Relaxed crystal structures

YTe3 (Cmcm), relaxed in rev-vdW-DF2:
{"group": "Cmcm", "cell": {"a": 4.316, "b": 25.637, "c": 4.331}, "sites": [["Y", "4c", 0, 0.1699, 0.25], ["Te", "4c", 0, 0.2941, 0.25], ["Te", "4c", 0, 0.5724, 0.25], ["Te", "4c", 0, 0.9277, 0.25]]}

LaS3 (Cmcm), relaxed in rev-vdW-DF2:
{"group": "Cmcm", "cell": {"a": 3.82, "b": 24.082, "c": 3.82}, "sites": [["La", "4c", 0, 0.1683, 0.25], ["S", "4c", 0, 0.2952, 0.25], ["S", "4c", 0, 0.5695, 0.25], ["S", "4c", 0, 0.9306, 0.25]]}

ScTe3 (Cmcm), relaxed in rev-vdW-DF2:
{"group": "Cmcm", "cell": {"a": 4.252, "b": 24.703, "c": 4.265}, "sites": [["Sc", "4c", 0, 0.1709, 0.25], ["Te", "4c", 0, 0.2926, 0.25], ["Te", "4c", 0, 0.5749, 0.25], ["Te", "4c", 0, 0.9252, 0.25]]}

YSe3 (Cmcm), relaxed in rev-vdW-DF2:
{"group": "Cmcm", "cell": {"a": 3.916, "b": 24.208, "c": 3.913}, "sites": [["Y", "4c", 0, 0.1699, 0.25], ["Se", "4c", 0, 0.2944, 0.25], ["Se", "4c", 0, 0.5726, 0.25], ["Se", "4c", 0, 0.9276, 0.25]]}

YPo3 (Cmcm), relaxed in rev-vdW-DF2:
{"group": "Cmcm", "cell": {"a": 4.467, "b": 26.249, "c": 4.561}, "sites": [["Y", "4c", 0, 0.1696, 0.25], ["Po", "4c", 0, 0.294, 0.25], ["Po", "4c", 0, 0.573, 0.25], ["Po", "4c", 0, 0.9263, 0.25]]}
